Relaxed structures from a DFT study of the etch step (*Si)2(*SiH)SiF + H2O2(g) → (*Si)2SiF(OH) + *SiH(OH) (H2O2 breaking the Si-Si dimer bond) on Si(100)-(2×1), with one H on each dimer atom

They can include metastable forms and reference structures, such as a clean host or a free molecule. Learned potentials proposed many of the starting structures, and made any amorphous part.

A slab (FH23Si56), relaxed in r2SCAN+rVV10 with the first 32 atoms held:
80
Lattice="10.8715 0 0 0 10.8715 0 0 0 27.5" pbc="T T F"
H 0.806 0.806 6.005
H 6.239 0.804 6
H 1.912 1.912 6.005
H 7.35 1.914 6
H 3.524 3.524 6.005
H 8.957 3.522 6
H 4.63 4.63 6.005
H 10.068 4.632 6
H 0.804 6.239 6
H 6.242 6.242 6.005
H 7.348 7.348 6.005
H 1.914 7.35 6
H 3.522 8.957 6
H 8.959 8.959 6.005
H 4.632 10.068 6
H 10.066 10.066 6.005
Si 0 0 6.928
Si 5.436 0 6.928
Si 2.718 2.718 6.928
Si 8.154 2.718 6.928
Si 0 5.436 6.928
Si 5.436 5.436 6.928
Si 2.718 8.154 6.928
Si 8.154 8.154 6.928
Si 4.077 1.359 8.287
Si 9.513 1.359 8.287
Si 1.359 4.077 8.287
Si 6.795 4.077 8.287
Si 4.077 6.795 8.287
Si 9.513 6.795 8.287
Si 1.359 9.513 8.287
Si 6.795 9.513 8.287
Si 8.131 0.023 9.643
Si 5.46 2.693 9.643
Si 10.849 2.742 9.643
Si 8.174 5.413 9.643
Si 2.695 5.459 9.643
Si 0.023 8.13 9.643
Si 5.412 8.177 9.643
Si 2.74 10.851 9.644
Si 1.36 1.362 10.92
Si 4.078 4.076 10.916
Si 6.791 6.794 10.92
Si 9.513 9.512 10.917
Si 6.796 1.357 11.085
Si 9.511 4.077 11.081
Si 1.359 6.794 11.083
Si 4.077 9.514 11.081
Si 0.001 -0.001 12.232
Si 2.725 2.718 12.237
Si 5.435 5.429 12.237
Si 8.154 8.152 12.232
Si 8.158 2.716 12.484
Si 10.867 5.436 12.481
Si 2.717 8.157 12.481
Si 5.438 10.867 12.484
Si 9.592 1.28 13.726
Si 4.005 1.429 13.727
Si 1.426 4 13.724
Si 6.724 4.148 13.727
Si 4.154 6.727 13.723
Si 9.436 6.871 13.725
Si 6.874 9.433 13.726
Si 1.282 9.589 13.726
Si 2.214 0.504 14.946
Si 0.51 2.206 14.947
Si 4.94 3.213 14.943
Si 3.234 4.92 14.92
Si 7.649 5.94 14.946
Si 5.947 7.644 14.947
Si 10.366 8.659 14.946
Si 8.663 10.362 14.945
H 2.591 0.126 16.339
H 0.131 2.586 16.339
H 5.298 2.855 16.347
H 8.027 5.563 16.339
H 5.567 8.023 16.339
H 10.744 8.28 16.339
H 8.284 10.741 16.338
F 2.827 5.326 16.428

A slab (FH25O2Si56), relaxed in r2SCAN+rVV10 with the first 32 atoms held:
84
Lattice="10.8715 0 0 0 10.8715 0 0 0 27.5" pbc="T T F"
H 0.806 0.806 6.005
H 6.239 0.804 6
H 1.912 1.912 6.005
H 7.35 1.914 6
H 3.524 3.524 6.005
H 8.957 3.522 6
H 4.63 4.63 6.005
H 10.068 4.632 6
H 0.804 6.239 6
H 6.242 6.242 6.005
H 7.348 7.348 6.005
H 1.914 7.35 6
H 3.522 8.957 6
H 8.959 8.959 6.005
H 4.632 10.068 6
H 10.066 10.066 6.005
Si 0 0 6.928
Si 5.436 0 6.928
Si 2.718 2.718 6.928
Si 8.154 2.718 6.928
Si 0 5.436 6.928
Si 5.436 5.436 6.928
Si 2.718 8.154 6.928
Si 8.154 8.154 6.928
Si 4.077 1.359 8.287
Si 9.513 1.359 8.287
Si 1.359 4.077 8.287
Si 6.795 4.077 8.287
Si 4.077 6.795 8.287
Si 9.513 6.795 8.287
Si 1.359 9.513 8.287
Si 6.795 9.513 8.287
Si 8.131 0.024 9.643
Si 5.46 2.695 9.644
Si 10.846 2.743 9.642
Si 8.173 5.413 9.644
Si 2.696 5.459 9.644
Si 0.025 8.13 9.643
Si 5.412 8.174 9.643
Si 2.741 10.85 9.643
Si 1.357 1.361 10.916
Si 4.081 4.079 10.919
Si 6.791 6.792 10.923
Si 9.513 9.512 10.914
Si 6.797 1.361 11.085
Si 9.508 4.077 11.082
Si 1.361 6.794 11.084
Si 4.076 9.51 11.08
Si 2.722 2.718 12.23
Si 5.437 5.428 12.249
Si 8.156 8.153 12.229
Si 0.001 10.87 12.231
Si 8.156 2.719 12.49
Si 10.864 5.44 12.478
Si 2.719 8.155 12.485
Si 5.44 10.864 12.476
Si 9.592 1.279 13.725
Si 4.003 1.423 13.711
Si 1.419 3.997 13.715
Si 6.732 4.157 13.746
Si 4.161 6.732 13.738
Si 9.431 6.869 13.725
Si 6.872 9.432 13.719
Si 1.281 9.588 13.724
Si 2.216 0.504 14.94
Si 0.51 2.204 14.945
Si 4.93 3.207 14.928
Si 3.225 4.913 14.908
Si 10.365 8.656 14.943
Si 8.661 10.36 14.941
Si 7.654 5.951 14.971
Si 5.955 7.655 14.962
H 2.599 0.13 16.334
H 0.136 2.588 16.337
H 5.266 2.776 16.323
H 5.57 8.079 16.336
H 10.746 8.279 16.336
H 8.281 10.739 16.334
F 2.792 5.311 16.426
H 8.066 5.575 16.351
O 5.433 5.433 17.317
H 4.515 5.403 17.626
H 6.138 3.733 17.715
O 6.088 4.542 18.249

A slab (FH25O2Si56), relaxed in r2SCAN+rVV10 with the first 32 atoms held:
84
Lattice="10.8715 0 0 0 10.8715 0 0 0 27.5" pbc="T T F"
H 0.806 0.806 6.005
H 6.239 0.804 6
H 1.912 1.912 6.005
H 7.35 1.914 6
H 3.524 3.524 6.005
H 8.957 3.522 6
H 4.63 4.63 6.005
H 10.068 4.632 6
H 0.804 6.239 6
H 6.242 6.242 6.005
H 7.348 7.348 6.005
H 1.914 7.35 6
H 3.522 8.957 6
H 8.959 8.959 6.005
H 4.632 10.068 6
H 10.066 10.066 6.005
Si 0 0 6.928
Si 5.436 0 6.928
Si 2.718 2.718 6.928
Si 8.154 2.718 6.928
Si 0 5.436 6.928
Si 5.436 5.436 6.928
Si 2.718 8.154 6.928
Si 8.154 8.154 6.928
Si 4.077 1.359 8.287
Si 9.513 1.359 8.287
Si 1.359 4.077 8.287
Si 6.795 4.077 8.287
Si 4.077 6.795 8.287
Si 9.513 6.795 8.287
Si 1.359 9.513 8.287
Si 6.795 9.513 8.287
Si 8.13 0.023 9.643
Si 5.46 2.693 9.644
Si 10.85 2.741 9.643
Si 8.175 5.413 9.643
Si 2.695 5.458 9.644
Si 0.023 8.129 9.643
Si 5.411 8.178 9.642
Si 2.741 10.852 9.644
Si 1.361 1.362 10.922
Si 4.076 4.073 10.919
Si 6.792 6.796 10.916
Si 9.514 9.512 10.916
Si 6.794 1.357 11.086
Si 9.513 4.077 11.08
Si 1.36 6.794 11.084
Si 4.077 9.516 11.082
Si 0.001 -0.001 12.231
Si 2.726 2.714 12.246
Si 5.436 5.431 12.231
Si 8.155 8.153 12.231
Si 8.161 2.714 12.479
Si 10.87 5.435 12.482
Si 2.714 8.162 12.48
Si 5.434 10.869 12.489
Si 9.596 1.284 13.723
Si 4.001 1.423 13.744
Si 1.422 3.993 13.73
Si 6.727 4.15 13.715
Si 4.157 6.734 13.718
Si 9.438 6.872 13.723
Si 6.875 9.435 13.725
Si 1.286 9.597 13.726
Si 4.953 3.213 14.94
Si 3.246 4.917 14.896
Si 7.651 5.937 14.94
Si 5.952 7.643 14.944
Si 10.369 8.661 14.941
Si 8.666 10.365 14.94
Si 2.207 0.504 14.97
Si 0.504 2.204 14.964
H 0.082 2.594 16.337
H 5.334 2.887 16.344
H 8.026 5.557 16.334
H 5.57 8.017 16.338
H 10.743 8.28 16.335
H 8.288 10.741 16.335
H 2.578 0.085 16.35
F 2.849 5.323 16.43
O 2.821 2.715 17.454
H 2.677 3.673 17.51
O 1.803 2.222 18.363
H 2.364 1.859 19.062

A slab (FH25O2Si56), relaxed in r2SCAN+rVV10 with the first 32 atoms held:
84
Lattice="10.8715 0 0 0 10.8715 0 0 0 27.5" pbc="T T F"
H 0.806 0.806 6.005
H 6.239 0.804 6
H 1.912 1.912 6.005
H 7.35 1.914 6
H 3.524 3.524 6.005
H 8.957 3.522 6
H 4.63 4.63 6.005
H 10.068 4.632 6
H 0.804 6.239 6
H 6.242 6.242 6.005
H 7.348 7.348 6.005
H 1.914 7.35 6
H 3.522 8.957 6
H 8.959 8.959 6.005
H 4.632 10.068 6
H 10.066 10.066 6.005
Si 0 0 6.928
Si 5.436 0 6.928
Si 2.718 2.718 6.928
Si 8.154 2.718 6.928
Si 0 5.436 6.928
Si 5.436 5.436 6.928
Si 2.718 8.154 6.928
Si 8.154 8.154 6.928
Si 4.077 1.359 8.287
Si 9.513 1.359 8.287
Si 1.359 4.077 8.287
Si 6.795 4.077 8.287
Si 4.077 6.795 8.287
Si 9.513 6.795 8.287
Si 1.359 9.513 8.287
Si 6.795 9.513 8.287
Si 8.132 0.021 9.642
Si 5.461 2.693 9.645
Si 10.869 2.734 9.643
Si 8.158 5.42 9.642
Si 2.691 5.462 9.646
Si 0.023 8.131 9.643
Si 5.419 8.158 9.644
Si 2.734 10.866 9.642
Si 4.076 4.078 10.915
Si 9.514 9.512 10.918
Si 1.387 1.384 10.961
Si 9.517 4.083 11.037
Si 6.769 6.768 10.96
Si 4.07 9.509 11.04
Si 6.798 1.356 11.082
Si 1.357 6.798 11.088
Si 0.007 0.003 12.233
Si 8.15 8.147 12.233
Si 2.757 2.763 12.298
Si 5.39 5.398 12.296
Si 8.19 2.728 12.441
Si 5.425 10.838 12.446
Si 10.842 5.43 12.458
Si 2.723 8.182 12.46
Si 9.591 1.287 13.711
Si 4.017 1.385 13.729
Si 1.389 4.022 13.735
Si 6.766 4.131 13.718
Si 4.129 6.76 13.737
Si 9.437 6.876 13.725
Si 6.866 9.434 13.713
Si 1.278 9.59 13.726
Si 0.497 2.207 14.95
Si 7.65 5.946 14.947
Si 5.944 7.653 14.949
Si 10.353 8.672 14.944
Si 8.659 10.366 14.916
Si 2.204 0.5 14.96
Si 5.644 2.506 14.996
Si 2.624 5.524 15.067
H 6.688 1.492 15.33
F 1.546 6.613 15.561
H 0.112 2.574 16.344
H 8.022 5.569 16.345
H 5.584 8.033 16.347
H 8.293 10.734 16.316
H 2.575 0.122 16.354
H 10.673 8.351 16.36
O 5.032 3.028 16.471
H 3.852 4.212 16.483
O 3.197 4.939 16.462
H 5.681 3.185 17.163

A slab (FH25O2Si56), relaxed in r2SCAN+rVV10 with the first 32 atoms held:
84
Lattice="10.8715 0 0 0 10.8715 0 0 0 27.5" pbc="T T F"
H 0.806 0.806 6.005
H 6.239 0.804 6
H 1.912 1.912 6.005
H 7.35 1.914 6
H 3.524 3.524 6.005
H 8.957 3.522 6
H 4.63 4.63 6.005
H 10.068 4.632 6
H 0.804 6.239 6
H 6.242 6.242 6.005
H 7.348 7.348 6.005
H 1.914 7.35 6
H 3.522 8.957 6
H 8.959 8.959 6.005
H 4.632 10.068 6
H 10.066 10.066 6.005
Si 0 0 6.928
Si 5.436 0 6.928
Si 2.718 2.718 6.928
Si 8.154 2.718 6.928
Si 0 5.436 6.928
Si 5.436 5.436 6.928
Si 2.718 8.154 6.928
Si 8.154 8.154 6.928
Si 4.077 1.359 8.287
Si 9.513 1.359 8.287
Si 1.359 4.077 8.287
Si 6.795 4.077 8.287
Si 4.077 6.795 8.287
Si 9.513 6.795 8.287
Si 1.359 9.513 8.287
Si 6.795 9.513 8.287
Si 8.131 0.023 9.642
Si 5.462 2.692 9.645
Si 10.867 2.735 9.644
Si 8.161 5.419 9.643
Si 2.692 5.461 9.645
Si 0.021 8.131 9.643
Si 5.42 8.156 9.643
Si 2.733 10.868 9.641
Si 4.076 4.077 10.915
Si 9.511 9.513 10.918
Si 1.385 1.385 10.961
Si 9.515 4.079 11.044
Si 6.77 6.766 10.96
Si 4.075 9.513 11.033
Si 6.799 1.357 11.085
Si 1.356 6.797 11.085
Si 0.003 0.007 12.232
Si 8.149 8.147 12.233
Si 2.769 2.75 12.297
Si 5.402 5.384 12.297
Si 2.717 8.194 12.447
Si 5.421 10.84 12.444
Si 8.18 2.734 12.453
Si 10.842 5.434 12.461
Si 9.587 1.289 13.713
Si 4.036 1.391 13.736
Si 1.385 4 13.73
Si 6.747 4.113 13.748
Si 4.142 6.779 13.707
Si 9.431 6.875 13.729
Si 6.866 9.44 13.71
Si 1.274 9.593 13.724
Si 5.953 7.652 14.944
Si 10.348 8.676 14.939
Si 8.655 10.37 14.92
Si 2.217 0.496 14.95
Si 0.5 2.192 14.96
Si 2.609 5.552 14.99
Si 7.65 5.935 14.95
Si 5.627 2.507 15.077
H 6.672 1.483 15.354
F 1.558 6.646 15.541
H 2.579 0.113 16.346
H 5.568 8.026 16.339
H 8.291 10.732 16.321
H 0.12 2.571 16.352
O 3.221 4.893 16.389
H 8.025 5.585 16.352
H 10.672 8.355 16.356
O 5.107 2.981 16.555
H 4.372 3.619 16.559
H 3.483 5.532 17.06

A slab (FH25O2Si56), relaxed in r2SCAN+rVV10 with the first 32 atoms held:
84
Lattice="10.8715 0 0 0 10.8715 0 0 0 27.5" pbc="T T F"
H 0.806 0.806 6.006
H 6.239 0.804 6
H 1.912 1.912 6.006
H 7.35 1.914 6
H 3.524 3.524 6.006
H 8.957 3.522 6
H 4.63 4.63 6.006
H 10.068 4.632 6
H 0.804 6.239 6
H 6.242 6.242 6.006
H 7.348 7.348 6.006
H 1.914 7.35 6
H 3.522 8.957 6
H 8.959 8.959 6.006
H 4.632 10.068 6
H 10.066 10.066 6.006
Si 0 0 6.928
Si 5.436 0 6.928
Si 2.718 2.718 6.928
Si 8.154 2.718 6.928
Si 0 5.436 6.928
Si 5.436 5.436 6.928
Si 2.718 8.154 6.928
Si 8.154 8.154 6.928
Si 4.077 1.359 8.287
Si 9.513 1.359 8.287
Si 1.359 4.077 8.287
Si 6.795 4.077 8.287
Si 4.077 6.795 8.287
Si 9.513 6.795 8.287
Si 1.359 9.513 8.287
Si 6.795 9.513 8.287
Si 8.133 0.021 9.642
Si 5.461 2.693 9.645
Si 10.869 2.734 9.644
Si 8.159 5.421 9.642
Si 2.691 5.463 9.646
Si 0.024 8.131 9.643
Si 5.419 8.158 9.644
Si 2.734 10.867 9.642
Si 4.076 4.078 10.915
Si 9.514 9.512 10.918
Si 1.387 1.384 10.961
Si 9.517 4.083 11.037
Si 6.77 6.768 10.96
Si 4.071 9.509 11.039
Si 6.798 1.356 11.082
Si 1.357 6.798 11.088
Si 0.007 0.003 12.233
Si 8.15 8.147 12.233
Si 2.757 2.763 12.298
Si 5.391 5.398 12.296
Si 8.19 2.729 12.442
Si 5.426 10.838 12.444
Si 10.843 5.43 12.458
Si 2.723 8.183 12.46
Si 9.591 1.287 13.711
Si 4.017 1.384 13.726
Si 1.39 4.022 13.735
Si 6.766 4.131 13.72
Si 4.13 6.761 13.736
Si 9.437 6.876 13.725
Si 6.866 9.434 13.713
Si 1.278 9.59 13.726
Si 0.498 2.207 14.95
Si 7.65 5.947 14.948
Si 5.945 7.654 14.949
Si 10.353 8.672 14.944
Si 8.659 10.366 14.915
Si 2.205 0.5 14.958
Si 5.641 2.506 14.997
Si 2.624 5.526 15.067
H 6.685 1.493 15.336
F 1.545 6.615 15.558
H 0.114 2.573 16.345
H 8.023 5.571 16.346
H 5.583 8.034 16.346
H 8.292 10.734 16.315
H 2.577 0.121 16.352
H 10.673 8.352 16.36
O 5.024 3.027 16.47
H 3.854 4.22 16.488
O 3.198 4.946 16.463
H 5.663 3.134 17.181
